Relaxed point defects in SrGeCu2Se4 (P3121)

Each is one defect in a periodic cell, named by the atoms that it adds and removes. Nearby atoms may have rearranged, and its site needn't be the most stable one. Unless it was free, the lattice is the bulk crystal's, which may come from another functional.

One Se vacancy (Cu18Ge9Se35Sr9, charge -2), loosely relaxed in r2SCAN:
71
Lattice="9.6759 5.5864 0 0 11.1728 0 0 0 16.0363" pbc="T T T"
Sr 1.573 3.089 0
Sr 4.961 8.496 0.117
Se 1.978 9.405 0.246
Se 8.121 8.495 0.821
Se 4.702 2.917 0.855
Cu 5.649 5.107 1.388
Cu 8.964 10.6 1.554
Ge 2.101 7.166 2.212
Cu 2.129 9.944 2.54
Se 1.427 1.101 2.619
Se 7.784 4.955 2.609
Se 7.898 12.491 2.57
Se 1.346 4.735 2.749
Se 4.57 6.792 2.733
Ge 8.769 7.122 2.669
Se 4.619 10.525 2.674
Ge 5.512 12.728 2.66
Cu 5.587 8.683 3.863
Cu 8.844 14.349 3.86
Cu 2.235 2.93 3.976
Se 1.473 8.465 4.374
Se 4.593 2.75 4.512
Se 7.863 8.308 4.528
Sr 9.424 11.103 5.219
Sr 6.094 5.56 5.271
Sr 3.003 11.164 5.404
Se 4.668 8.401 6.145
Se 7.876 13.949 6.076
Se 1.417 2.684 6.218
Cu 2.365 8.071 6.647
Cu 5.609 13.573 6.702
Cu 8.808 7.99 6.766
Se 1.386 6.206 7.941
Ge 8.749 15.145 7.95
Ge 2.288 3.989 8.018
Se 4.657 4.267 7.984
Se 7.811 6.16 8.005
Ge 5.555 9.565 8.034
Se 1.44 9.885 7.999
Se 7.923 9.863 8.033
Se 4.648 11.775 8.042
Cu 5.726 6.043 9.252
Cu 2.526 11.644 9.295
Cu 9.04 11.648 9.302
Se 8.123 13.785 9.8
Se 1.719 2.651 9.917
Se 4.955 8.203 9.892
Sr 1.776 8.271 10.731
Sr 4.937 13.655 10.701
Sr 8.207 8.096 10.784
Se 6.517 5.396 11.473
Se 0.16 5.46 11.55
Se 3.326 11.068 11.517
Cu 8.113 14.855 11.976
Cu 4.818 9.303 12.088
Cu 1.527 3.598 12.181
Se 0.433 9.391 13.245
Se 6.905 13.098 13.208
Se 0.335 1.863 13.316
Ge 5.043 5.601 13.332
Se 3.628 7.515 13.323
Se 3.63 3.679 13.417
Ge 8.358 11.212 13.412
Se 6.82 9.378 13.451
Ge 2.084 11.241 13.732
Cu 7.979 7.565 14.58
Cu 1.558 7.656 14.63
Cu 5.244 13.543 14.735
Se 6.503 5.753 15.211
Se 0.095 5.891 15.329
Sr 8.536 14.447 15.949

One Sr vacancy (Cu18Ge9Se36Sr8, charge -2), loosely relaxed in r2SCAN:
71
Lattice="9.6759 5.5864 0 0 11.1728 0 0 0 16.0363" pbc="T T T"
Sr 1.73 2.999 0.006
Sr 4.963 8.615 0.02
Sr 8.183 14.172 0.041
Se 4.979 2.94 0.814
Se 1.724 8.512 0.822
Se 8.149 8.544 0.809
Cu 5.761 5.111 1.471
Cu 2.514 10.666 1.491
Cu 8.976 10.697 1.466
Se 4.666 10.542 2.548
Se 1.44 4.918 2.597
Se 7.905 4.975 2.614
Se 1.486 1.288 2.671
Se 4.669 6.857 2.714
Ge 2.295 7.136 2.691
Ge 8.825 7.184 2.653
Se 7.891 12.433 2.736
Ge 5.51 12.734 2.701
Cu 2.413 3.106 3.961
Cu 5.529 8.798 3.958
Cu 8.806 14.329 3.952
Se 4.707 2.862 4.5
Se 1.415 8.31 4.517
Se 7.86 8.358 4.487
Sr 6.233 5.577 5.329
Sr 9.455 11.169 5.34
Se 1.411 2.872 6.138
Se 4.719 8.303 6.169
Se 7.883 13.988 6.181
Cu 8.817 8.043 6.725
Cu 2.425 8.092 6.685
Cu 5.576 13.578 6.726
Ge 2.282 4.035 7.99
Se 4.661 4.293 7.995
Se 7.877 6.199 8.039
Ge 5.498 9.611 7.984
Se 1.473 9.861 8.027
Se 7.88 9.9 7.981
Ge 8.811 15.168 8.042
Se 1.436 6.26 8.069
Se 4.646 11.803 8.089
Cu 5.752 6.062 9.242
Cu 2.51 11.68 9.198
Cu 8.981 11.65 9.245
Se 1.688 2.648 9.858
Se 4.945 8.226 9.876
Se 8.123 13.792 9.882
Sr 8.186 8.149 10.634
Sr 4.969 13.698 10.649
Sr 1.738 8.151 10.673
Se 0.095 5.424 11.497
Se 6.546 5.426 11.493
Se 3.29 11.008 11.48
Cu 1.579 3.625 12.084
Cu 4.781 9.222 12.087
Cu 8.026 14.8 12.085
Se 0.35 1.885 13.299
Ge 5.064 5.591 13.347
Se 3.588 7.473 13.328
Ge 1.826 11.178 13.34
Ge 8.281 11.179 13.343
Se 6.811 13.062 13.323
Se 3.626 3.684 13.379
Se 0.382 9.278 13.402
Se 6.844 9.275 13.369
Cu 1.543 7.521 14.635
Cu 7.996 7.53 14.633
Cu 4.764 13.099 14.642
Se 0.043 5.762 15.231
Se 6.504 5.76 15.233
Se 3.25 11.348 15.232

One Sr vacancy (Cu18Ge9Se36Sr8, charge -1, atomic moments summing to 0.8 μB), relaxed in r2SCAN:
71
Lattice="9.6759 5.5864 0 0 11.1728 0 0 0 16.0363" pbc="T T T"
Sr 4.964 8.619 0.004
Sr 8.184 14.181 0.023
Se 4.983 2.934 0.818
Se 1.733 8.509 0.823
Se 8.157 8.54 0.808
Cu 5.762 5.105 1.467
Cu 2.523 10.665 1.485
Cu 8.981 10.692 1.462
Se 4.674 10.54 2.548
Se 1.433 4.917 2.611
Se 7.901 4.971 2.612
Se 1.485 1.277 2.676
Se 4.673 6.851 2.719
Ge 2.302 7.137 2.691
Ge 8.825 7.184 2.655
Se 7.904 12.433 2.74
Ge 5.521 12.738 2.705
Cu 5.54 8.797 3.948
Cu 8.814 14.34 3.946
Cu 2.402 3.098 3.96
Se 4.698 2.852 4.505
Se 1.411 8.316 4.518
Se 7.86 8.352 4.494
Sr 6.23 5.577 5.338
Sr 9.443 11.164 5.351
Se 1.41 2.875 6.141
Se 4.716 8.307 6.16
Se 7.88 13.993 6.175
Cu 8.816 8.038 6.728
Cu 2.422 8.09 6.68
Cu 5.572 13.56 6.722
Ge 2.29 4.032 7.995
Se 4.668 4.292 7.986
Se 7.877 6.203 8.048
Ge 5.496 9.609 7.988
Se 1.469 9.863 8.007
Se 7.878 9.904 7.972
Ge 8.803 15.173 8.045
Se 1.442 6.26 8.068
Se 4.636 11.799 8.081
Cu 5.751 6.06 9.247
Cu 8.989 11.649 9.243
Cu 2.51 11.676 9.197
Se 1.695 2.648 9.861
Se 4.947 8.227 9.876
Se 8.128 13.79 9.88
Sr 8.186 8.153 10.643
Sr 1.739 8.152 10.679
Sr 4.969 13.704 10.658
Se 0.091 5.421 11.5
Se 6.542 5.425 11.497
Se 3.283 11.007 11.48
Cu 1.581 3.63 12.086
Cu 4.781 9.228 12.088
Cu 8.025 14.801 12.085
Se 0.348 1.89 13.294
Ge 5.058 5.593 13.347
Se 3.587 7.477 13.321
Ge 1.818 11.181 13.341
Ge 8.277 11.181 13.345
Se 6.809 13.065 13.321
Se 3.624 3.684 13.388
Se 0.379 9.277 13.405
Se 6.841 9.276 13.375
Cu 1.546 7.522 14.633
Cu 7.996 7.527 14.631
Cu 4.765 13.096 14.641
Se 0.043 5.769 15.236
Se 6.499 5.764 15.236
Se 3.245 11.353 15.233
Sr 1.73 3.005 16.032

One Cu vacancy (Cu17Ge9Se36Sr9, charge -1), relaxed in r2SCAN:
71
Lattice="9.6759 5.5864 0 0 11.1728 0 0 0 16.0363" pbc="T T T"
Se 1.735 8.525 0.813
Se 8.202 8.52 0.8
Se 5.024 14.034 0.764
Cu 2.523 10.721 1.307
Cu 5.72 5.033 1.421
Cu 8.971 10.702 1.399
Se 1.39 4.983 2.637
Se 7.836 4.982 2.635
Se 4.581 10.59 2.649
Se 1.452 1.25 2.719
Se 4.686 6.845 2.689
Ge 2.324 7.178 2.675
Ge 8.771 7.177 2.671
Se 7.897 12.413 2.748
Ge 5.534 12.785 2.673
Cu 2.347 3.177 3.924
Cu 5.571 8.778 3.9
Cu 8.806 14.356 3.911
Se 4.638 2.797 4.536
Se 1.421 8.377 4.523
Se 7.863 8.378 4.517
Sr 6.166 5.58 5.334
Sr 2.947 11.171 5.343
Sr 9.4 11.166 5.344
Se 4.661 8.396 6.145
Se 7.883 13.984 6.146
Se 1.426 2.807 6.157
Cu 2.39 8.006 6.744
Cu 8.825 8.009 6.744
Cu 5.61 13.588 6.75
Ge 2.313 3.993 8.031
Se 4.677 4.289 8.013
Se 1.402 6.199 8.035
Se 7.842 6.197 8.035
Ge 5.531 9.581 8.027
Se 1.448 9.885 7.997
Se 7.897 9.885 8.01
Se 4.617 11.784 8.049
Ge 8.76 15.168 8.022
Cu 5.755 6.052 9.302
Cu 8.989 11.649 9.299
Cu 2.512 11.656 9.296
Se 1.717 2.649 9.906
Se 4.933 8.216 9.884
Se 8.166 13.809 9.887
Sr 1.734 8.146 10.721
Sr 8.21 8.13 10.716
Sr 4.98 13.699 10.748
Se 0.134 5.405 11.508
Se 6.558 5.417 11.523
Se 3.286 10.987 11.521
Cu 4.807 9.223 12.111
Cu 7.987 14.742 12.141
Cu 1.674 3.658 12.171
Se 0.359 1.886 13.297
Ge 5.027 5.573 13.347
Se 3.579 7.476 13.307
Ge 8.286 11.232 13.322
Se 6.791 13.038 13.34
Se 3.701 3.639 13.412
Se 0.364 9.291 13.417
Se 6.86 9.308 13.372
Ge 1.827 11.177 13.409
Cu 1.548 7.535 14.616
Cu 7.995 7.533 14.587
Se 0.068 5.757 15.206
Se 6.466 5.815 15.229
Se 3.298 11.46 15.205
Sr 1.822 3.011 15.996
Sr 4.951 8.672 15.999
Sr 8.16 14.172 16.014

One Ge vacancy (Cu18Ge8Se36Sr9, charge -4), loosely relaxed in r2SCAN:
71
Lattice="9.6759 5.5864 0 0 11.1728 0 0 0 16.0363" pbc="T T T"
Se 4.988 2.96 0.794
Se 1.771 8.52 0.804
Se 8.201 8.49 0.782
Cu 2.655 10.746 1.306
Cu 5.784 5.118 1.383
Cu 9.028 10.652 1.371
Se 1.484 1.234 2.69
Se 1.386 4.991 2.684
Se 7.846 4.999 2.662
Se 4.691 6.861 2.72
Ge 2.32 7.19 2.667
Ge 8.8 7.189 2.673
Se 7.93 12.418 2.694
Ge 5.569 12.804 2.661
Se 4.625 10.61 2.763
Cu 2.364 3.161 3.895
Cu 8.821 14.346 3.891
Cu 5.593 8.766 3.958
Se 4.666 2.857 4.506
Se 1.434 8.41 4.53
Se 7.887 8.396 4.532
Sr 6.179 5.587 5.351
Sr 2.924 11.167 5.357
Sr 9.411 11.169 5.359
Se 1.44 2.782 6.133
Se 7.895 13.976 6.138
Se 4.678 8.344 6.176
Cu 5.617 13.593 6.714
Cu 2.388 8.014 6.751
Cu 8.839 8.016 6.766
Se 4.633 11.76 7.94
Ge 2.306 3.994 8.027
Se 4.682 4.285 7.997
Se 1.396 6.202 8.008
Se 7.854 6.191 8.029
Se 1.469 9.883 8.03
Ge 8.778 15.16 8.034
Ge 5.547 9.551 8.065
Se 7.918 9.875 8.059
Cu 5.77 6.07 9.304
Cu 9.036 11.692 9.333
Cu 2.627 11.61 9.369
Se 1.735 2.642 9.879
Se 4.924 8.199 9.91
Se 8.136 13.826 9.899
Sr 4.898 13.578 10.746
Sr 8.219 8.065 10.872
Sr 1.652 8.62 11.059
Se 6.481 5.323 11.513
Se 0.147 5.482 11.531
Se 3.318 11.135 11.574
Cu 4.768 9.366 12.078
Cu 1.449 3.574 12.216
Cu 8.092 14.725 12.201
Se 0.328 1.713 13.144
Ge 8.267 11.182 13.335
Se 6.731 13.001 13.284
Se 3.601 3.66 13.387
Ge 4.981 5.608 13.353
Se 3.56 7.532 13.352
Se 6.78 9.327 13.382
Se 0.279 9.473 13.573
Cu 1.413 7.603 14.472
Cu 8.082 7.582 14.468
Cu 4.767 13 14.651
Se 0.067 5.744 15.203
Se 6.474 5.854 15.205
Se 3.348 11.217 15.151
Sr 1.667 2.543 15.681
Sr 8.201 14.221 15.852
Sr 4.936 8.765 15.971

One Ge vacancy (Cu18Ge8Se36Sr9, charge -3, atomic moments summing to 0.8 μB), loosely relaxed in r2SCAN:
71
Lattice="9.6759 5.5864 0 0 11.1728 0 0 0 16.0363" pbc="T T T"
Se 4.99 2.953 0.789
Se 1.767 8.544 0.816
Se 8.223 8.494 0.768
Cu 9.041 10.659 1.344
Cu 2.66 10.757 1.303
Cu 5.768 5.119 1.394
Se 1.484 1.232 2.704
Se 1.39 4.986 2.665
Se 7.846 5.006 2.651
Se 4.686 6.865 2.722
Ge 2.318 7.184 2.667
Ge 8.807 7.194 2.671
Se 7.93 12.417 2.686
Ge 5.57 12.797 2.667
Se 4.63 10.606 2.756
Cu 2.369 3.164 3.892
Cu 8.819 14.346 3.883
Cu 5.598 8.764 3.957
Se 4.67 2.852 4.507
Se 1.433 8.402 4.524
Se 7.89 8.39 4.527
Sr 6.177 5.589 5.356
Sr 2.934 11.169 5.36
Sr 9.42 11.172 5.364
Se 1.443 2.798 6.136
Se 7.896 13.984 6.136
Se 4.681 8.349 6.175
Cu 2.391 8.01 6.745
Cu 5.621 13.595 6.72
Cu 8.841 8.01 6.763
Ge 2.308 3.999 8.029
Se 4.68 4.279 8.004
Se 1.408 6.209 8.034
Se 7.851 6.189 8.046
Se 1.47 9.883 8.012
Se 4.639 11.763 7.953
Ge 8.784 15.163 8.026
Ge 5.551 9.558 8.057
Se 7.921 9.87 8.055
Cu 5.751 6.07 9.294
Cu 9.038 11.676 9.344
Cu 2.632 11.586 9.374
Se 1.729 2.612 9.858
Se 4.937 8.21 9.911
Se 8.155 13.82 9.895
Sr 4.891 13.556 10.732
Sr 8.203 8.062 10.837
Sr 1.686 8.567 10.981
Se 6.439 5.335 11.517
Se 0.141 5.417 11.539
Se 3.297 11.106 11.585
Cu 4.782 9.365 12.078
Cu 1.464 3.504 12.188
Cu 8.04 14.779 12.179
Se 0.3 1.667 13.188
Se 3.566 7.543 13.342
Se 6.767 13.025 13.29
Se 3.586 3.634 13.395
Ge 4.945 5.597 13.362
Se 6.792 9.338 13.4
Ge 8.289 11.186 13.35
Se 0.235 9.514 13.527
Cu 8.047 7.544 14.464
Cu 1.421 7.692 14.471
Cu 4.79 13 14.652
Se 3.344 11.223 15.141
Se 0.098 5.81 15.195
Se 6.436 5.861 15.211
Sr 1.689 2.564 15.748
Sr 8.196 14.248 15.933
Sr 4.942 8.772 15.999

One interstitial Se atom (Cu18Ge9Se37Sr9, charge -2), loosely relaxed in r2SCAN:
73
Lattice="9.6759 5.5864 0 0 11.1728 0 0 0 16.0363" pbc="T T T"
Sr 1.704 2.976 0.021
Sr 8.053 14.01 0.022
Sr 4.986 8.684 0.094
Se 6.356 11.376 0.212
Se 1.664 8.523 0.839
Se 8.278 8.471 0.833
Se 4.721 3.137 0.87
Cu 8.606 10.862 1.194
Cu 5.745 5.172 1.411
Cu 2.508 10.682 1.4
Ge 5.565 12.545 2.353
Se 7.844 4.936 2.627
Se 1.274 4.994 2.648
Se 4.631 6.827 2.731
Ge 2.259 7.147 2.69
Ge 8.793 7.113 2.69
Se 1.456 1.214 2.816
Se 4.378 10.528 2.94
Se 7.927 12.479 2.908
Cu 2.413 3.241 3.838
Cu 5.585 8.705 3.896
Cu 8.799 14.418 4.04
Se 4.688 2.76 4.412
Se 7.858 8.349 4.504
Se 1.424 8.407 4.54
Sr 6.102 5.487 5.263
Sr 9.4 11.201 5.367
Sr 2.907 11.305 5.468
Se 1.419 2.914 6.132
Se 4.666 8.396 6.176
Se 7.853 13.979 6.19
Cu 5.506 13.603 6.642
Cu 8.836 8.021 6.729
Cu 2.386 8.051 6.744
Ge 2.306 4.043 8.026
Se 4.672 4.305 8.003
Se 7.806 6.217 7.997
Ge 5.528 9.585 8.035
Se 1.432 9.9 8.03
Se 7.899 9.903 8.002
Ge 8.731 15.189 8.031
Se 1.413 6.25 8.067
Se 4.649 11.804 8.097
Cu 5.732 6.08 9.296
Cu 2.521 11.66 9.302
Cu 8.981 11.663 9.293
Se 1.71 2.655 9.874
Se 4.929 8.247 9.912
Se 8.146 13.823 9.89
Sr 8.215 8.129 10.642
Sr 4.965 13.739 10.689
Sr 1.737 8.163 10.75
Se 0.169 5.44 11.485
Se 6.543 5.455 11.515
Se 3.272 11.013 11.544
Cu 1.643 3.633 12.139
Cu 8.02 14.833 12.07
Cu 4.77 9.247 12.153
Se 0.296 1.899 13.245
Se 6.833 13.058 13.189
Se 6.906 9.263 13.266
Ge 8.325 11.183 13.317
Se 3.691 3.63 13.385
Ge 5.039 5.587 13.372
Se 3.6 7.498 13.365
Se 0.324 9.274 13.41
Ge 1.729 11.187 13.371
Cu 1.552 7.561 14.638
Cu 7.968 7.573 14.644
Cu 4.99 12.988 14.847
Se 0.188 5.698 15.142
Se 6.537 5.763 15.211
Se 3.177 11.392 15.217

One interstitial Se atom (Cu18Ge9Se37Sr9, charge -1, atomic moments summing to 0.8 μB), loosely relaxed in r2SCAN:
73
Lattice="9.6759 5.5864 0 0 11.1728 0 0 0 16.0363" pbc="T T T"
Sr 1.681 2.978 0.005
Sr 8.1 14.072 0.014
Sr 4.986 8.696 0.075
Se 6.413 11.449 0.213
Se 1.664 8.519 0.824
Se 8.244 8.489 0.827
Se 4.711 3.112 0.88
Cu 8.628 10.88 1.281
Cu 5.737 5.161 1.396
Cu 2.499 10.676 1.406
Ge 5.544 12.572 2.417
Se 1.253 4.988 2.626
Se 7.835 4.967 2.619
Se 4.605 6.807 2.725
Ge 2.24 7.149 2.678
Ge 8.778 7.148 2.702
Se 1.442 1.233 2.78
Se 4.383 10.525 2.916
Se 7.905 12.493 2.937
Cu 2.413 3.231 3.835
Cu 5.569 8.69 3.888
Cu 8.797 14.458 4.043
Se 4.683 2.759 4.413
Se 1.414 8.386 4.538
Se 7.845 8.369 4.512
Sr 6.106 5.51 5.288
Sr 9.399 11.205 5.402
Sr 2.893 11.289 5.465
Se 1.421 2.916 6.126
Se 4.659 8.393 6.17
Se 7.847 13.99 6.196
Cu 5.506 13.6 6.643
Cu 2.383 8.036 6.746
Cu 8.84 8.019 6.733
Ge 2.311 4.04 8.025
Se 4.675 4.304 7.989
Se 7.815 6.216 8.007
Ge 5.529 9.582 8.031
Se 1.441 9.894 8.024
Se 7.898 9.895 8.003
Ge 8.747 15.198 8.028
Se 1.412 6.242 8.076
Se 4.643 11.798 8.083
Cu 5.732 6.071 9.291
Cu 2.525 11.658 9.3
Cu 8.978 11.659 9.291
Se 1.724 2.656 9.88
Se 4.929 8.235 9.901
Se 8.16 13.828 9.88
Sr 8.218 8.123 10.642
Sr 1.746 8.149 10.734
Sr 4.976 13.742 10.665
Se 0.154 5.43 11.49
Se 6.542 5.436 11.512
Se 3.297 11.007 11.538
Cu 1.633 3.629 12.144
Cu 4.769 9.219 12.142
Cu 8.048 14.837 12.072
Se 6.844 13.055 13.181
Se 0.31 1.89 13.267
Se 6.894 9.25 13.273
Ge 1.758 11.19 13.347
Ge 8.311 11.166 13.315
Se 3.692 3.612 13.408
Ge 5.051 5.568 13.368
Se 3.6 7.465 13.357
Se 0.357 9.278 13.418
Cu 1.554 7.537 14.633
Cu 7.968 7.562 14.634
Cu 4.998 13.008 14.843
Se 0.155 5.7 15.16
Se 6.539 5.751 15.21
Se 3.179 11.391 15.222

One interstitial Sr atom (Cu18Ge9Se36Sr10, charge +2), relaxed in r2SCAN:
73
Lattice="9.6759 5.5864 0 0 11.1728 0 0 0 16.0363" pbc="T T T"
Sr 0.03 0.099 0.023
Sr 1.967 3.392 0.028
Sr 4.944 8.6 0.024
Sr 7.929 13.717 0.033
Se 1.635 8.479 0.846
Se 8.224 8.453 0.797
Se 4.969 2.883 0.864
Cu 8.951 10.661 1.421
Cu 5.729 5.077 1.487
Cu 2.563 10.521 1.661
Se 7.891 4.942 2.595
Se 1.46 1.282 2.659
Se 1.333 4.982 2.709
Se 4.639 6.832 2.711
Se 4.676 10.493 2.678
Ge 2.269 7.165 2.754
Ge 8.742 7.205 2.783
Se 7.869 12.333 2.824
Ge 5.517 12.712 2.763
Cu 2.313 3.178 3.976
Cu 5.525 8.687 4.019
Cu 8.738 14.317 3.963
Se 4.594 2.744 4.567
Se 7.809 8.334 4.599
Se 1.364 8.385 4.559
Sr 6.121 5.526 5.397
Sr 2.924 11.124 5.396
Sr 9.361 11.149 5.459
Se 1.38 2.76 6.178
Se 4.595 8.319 6.2
Se 7.831 13.956 6.186
Cu 2.311 7.953 6.759
Cu 8.801 7.969 6.82
Cu 5.565 13.551 6.797
Ge 2.265 3.965 8.04
Se 4.623 4.271 8.004
Ge 5.486 9.533 8.047
Se 1.407 9.836 8.007
Se 7.845 9.846 8.034
Ge 8.725 15.149 8.047
Se 1.36 6.162 8.088
Se 7.801 6.164 8.066
Se 4.585 11.736 8.056
Cu 2.467 11.619 9.238
Cu 5.71 6.009 9.297
Cu 8.928 11.602 9.298
Se 1.656 2.582 9.887
Se 4.868 8.16 9.896
Se 8.132 13.768 9.899
Sr 4.95 13.689 10.629
Sr 1.691 8.087 10.692
Sr 8.142 8.109 10.693
Se 0.067 5.374 11.517
Se 6.541 5.398 11.509
Se 3.273 10.959 11.474
Cu 1.58 3.609 12.078
Cu 4.706 9.15 12.081
Cu 7.997 14.756 12.113
Ge 5.045 5.565 13.329
Ge 8.229 11.139 13.313
Ge 1.836 11.193 13.304
Se 6.744 13 13.272
Se 0.352 1.929 13.423
Se 3.624 3.661 13.362
Se 3.561 7.442 13.382
Se 6.718 9.312 13.401
Se 0.3 9.324 13.495
Cu 7.802 7.511 14.443
Cu 1.49 7.503 14.594
Cu 4.742 13.085 14.646
Se 0.006 5.73 15.209
Se 6.496 5.68 15.243
Se 3.17 11.382 15.297

One interstitial Sr atom (Cu18Ge9Se36Sr10, charge +1, atomic moments summing to 0.7 μB), loosely relaxed in r2SCAN:
73
Lattice="9.6759 5.5864 0 0 11.1728 0 0 0 16.0363" pbc="T T T"
Sr 0.052 0.13 0.033
Sr 1.932 3.366 0.027
Sr 4.962 8.615 0.026
Sr 7.932 13.762 0.033
Se 1.664 8.469 0.84
Se 8.238 8.459 0.766
Se 4.966 2.88 0.86
Cu 8.953 10.653 1.424
Cu 5.734 5.06 1.484
Cu 2.625 10.505 1.636
Se 1.551 1.269 2.592
Se 7.891 4.914 2.579
Se 1.334 4.972 2.733
Se 4.647 6.821 2.706
Se 4.721 10.457 2.693
Ge 2.276 7.155 2.752
Ge 8.773 7.24 2.829
Se 7.872 12.322 2.819
Ge 5.518 12.696 2.759
Cu 2.33 3.148 3.964
Cu 8.742 14.307 3.95
Cu 5.512 8.657 4.052
Se 4.615 2.759 4.555
Se 1.37 8.375 4.561
Se 7.771 8.386 4.688
Sr 2.93 11.118 5.349
Sr 6.171 5.54 5.37
Sr 9.337 11.131 5.469
Se 1.386 2.757 6.178
Se 4.572 8.293 6.22
Se 7.845 13.955 6.186
Cu 2.294 7.95 6.774
Cu 8.81 7.98 6.846
Cu 5.577 13.558 6.771
Ge 2.265 3.959 8.043
Se 4.627 4.264 7.991
Ge 5.479 9.524 8.049
Se 1.401 9.843 8.002
Se 4.586 11.734 8.003
Se 1.355 6.158 8.097
Se 7.809 6.165 8.08
Se 7.841 9.841 8.084
Ge 8.724 15.15 8.052
Cu 2.481 11.623 9.215
Cu 5.717 5.98 9.3
Cu 8.924 11.616 9.307
Se 1.654 2.574 9.889
Se 4.861 8.123 9.878
Se 8.127 13.777 9.909
Sr 4.942 13.666 10.618
Sr 1.682 8.123 10.718
Sr 8.138 8.108 10.733
Se 3.324 10.947 11.399
Se 0.058 5.393 11.523
Se 6.538 5.393 11.52
Cu 4.699 9.132 12.046
Cu 1.541 3.603 12.086
Cu 7.988 14.746 12.138
Se 3.608 3.654 13.344
Ge 5.026 5.563 13.331
Ge 8.214 11.14 13.323
Ge 1.854 11.234 13.264
Se 6.717 12.994 13.274
Se 3.552 7.45 13.384
Se 6.675 9.332 13.384
Se 0.304 1.985 13.477
Se 0.28 9.327 13.505
Cu 7.766 7.546 14.454
Cu 1.47 7.515 14.577
Cu 4.724 13.085 14.648
Se 6.476 5.696 15.236
Se 9.667 11.341 15.219
Se 3.171 11.387 15.318

One interstitial Cu atom (Cu19Ge9Se36Sr9, charge +1), loosely relaxed in r2SCAN:
73
Lattice="9.6759 5.5864 0 0 11.1728 0 0 0 16.0363" pbc="T T T"
Se 4.944 2.918 0.84
Se 8.175 8.523 0.81
Se 1.749 8.551 0.782
Cu 5.815 5.126 1.328
Cu 2.507 10.734 1.388
Cu 8.985 10.688 1.387
Se 1.437 4.99 2.648
Se 7.837 4.992 2.647
Se 4.594 10.541 2.645
Se 1.442 1.272 2.722
Cu 3.886 4.374 2.667
Se 4.649 6.813 2.727
Ge 8.759 7.185 2.683
Ge 2.277 7.251 2.684
Se 7.953 12.425 2.711
Ge 5.592 12.691 2.687
Cu 2.311 3.117 4.045
Cu 5.575 8.783 3.961
Cu 8.776 14.376 3.957
Se 4.677 2.785 4.518
Se 7.869 8.385 4.525
Se 1.385 8.382 4.556
Sr 6.219 5.606 5.408
Sr 2.899 11.121 5.374
Sr 9.385 11.159 5.398
Se 1.416 2.764 6.211
Se 4.638 8.369 6.154
Se 7.865 13.976 6.174
Cu 2.372 7.996 6.783
Cu 8.801 7.993 6.751
Cu 5.613 13.621 6.836
Ge 2.307 4.01 8.043
Se 4.659 4.331 8.004
Ge 5.523 9.593 8.005
Se 1.438 9.881 8.017
Se 7.885 9.887 7.99
Se 4.588 11.787 8.019
Ge 8.754 15.174 8.043
Se 1.375 6.197 8.055
Se 7.845 6.202 8.074
Cu 5.737 6.077 9.296
Cu 8.954 11.636 9.296
Cu 2.513 11.652 9.297
Se 1.704 2.641 9.887
Se 4.925 8.236 9.868
Se 8.142 13.797 9.882
Sr 1.747 8.128 10.696
Sr 8.186 8.149 10.693
Sr 4.965 13.731 10.694
Se 0.086 5.431 11.517
Se 6.544 5.425 11.506
Se 3.341 11.011 11.506
Cu 1.566 3.642 12.094
Cu 4.829 9.222 12.083
Cu 8.029 14.809 12.089
Se 0.363 1.885 13.287
Ge 5.052 5.6 13.337
Se 3.612 7.494 13.306
Ge 1.836 11.185 13.33
Se 6.829 13.087 13.341
Se 3.596 3.726 13.395
Se 0.398 9.292 13.38
Se 6.849 9.295 13.404
Ge 8.281 11.192 13.363
Cu 1.567 7.531 14.573
Cu 8.025 7.54 14.605
Cu 4.751 13.133 14.551
Se 0.09 5.772 15.218
Se 6.546 5.759 15.184
Se 3.294 11.369 15.206
Sr 1.692 2.985 15.976
Sr 4.981 8.615 15.993
Sr 8.256 14.212 16.01

One interstitial Ge atom (Cu18Ge10Se36Sr9, charge +2), relaxed in r2SCAN:
73
Lattice="9.6759 5.5864 0 0 11.1728 0 0 0 16.0363" pbc="T T T"
Sr 1.676 3.08 0.015
Sr 4.997 8.485 0.106
Sr 8.419 14.325 0.156
Se 8.182 8.537 0.847
Se 5.017 13.997 0.842
Se 1.844 8.49 0.852
Cu 5.817 5.091 1.393
Cu 8.947 10.72 1.465
Cu 2.496 10.616 1.667
Se 1.391 4.971 2.648
Se 1.464 1.291 2.725
Se 7.866 4.981 2.683
Ge 8.775 7.183 2.71
Se 4.661 10.533 2.705
Se 4.692 6.746 2.78
Ge 2.344 7.134 2.756
Se 7.928 12.453 2.779
Ge 5.574 12.732 2.824
Cu 2.356 3.193 3.958
Cu 5.573 8.701 3.963
Cu 8.831 14.368 3.981
Se 7.871 8.372 4.545
Se 4.644 2.812 4.576
Se 1.434 8.367 4.566
Sr 6.226 5.61 5.399
Sr 2.934 11.16 5.399
Sr 9.381 11.16 5.37
Se 1.415 2.79 6.156
Se 4.636 8.398 6.191
Se 7.905 14.019 6.199
Cu 8.82 7.988 6.764
Cu 2.363 8.06 6.821
Cu 5.632 13.657 6.82
Se 4.63 4.406 7.935
Ge 2.279 4.013 8.001
Se 1.364 6.204 8.032
Ge 5.522 9.619 8.025
Se 7.88 9.877 7.985
Se 4.615 11.824 8.044
Se 7.853 6.216 8.111
Se 1.462 9.898 8.143
Ge 8.771 15.197 8.083
Cu 8.94 11.641 9.225
Cu 5.723 6.099 9.298
Cu 2.584 11.7 9.366
Se 1.696 2.676 9.891
Se 4.905 8.263 9.897
Se 8.1 13.763 9.877
Sr 4.936 13.913 10.513
Sr 1.75 7.977 10.672
Sr 8.143 8.158 10.669
Se 0.005 5.4 11.489
Se 6.512 5.391 11.516
Se 3.422 11.142 11.636
Cu 8.141 14.872 11.993
Cu 1.541 3.667 12.094
Cu 4.779 9.225 12.112
Se 0.287 1.918 13.299
Se 3.617 7.454 13.334
Ge 1.698 11.194 13.306
Se 3.533 3.694 13.424
Ge 5.049 5.547 13.375
Se 0.4 9.214 13.368
Ge 8.293 11.155 13.386
Se 6.792 9.312 13.451
Cu 4.422 12.567 13.472
Se 6.792 13.106 13.453
Cu 1.607 7.498 14.647
Cu 7.973 7.555 14.652
Se 6.544 5.727 15.222
Se 0.038 5.82 15.267
Se 3.112 11.357 15.28
Ge 5.711 11.932 15.535
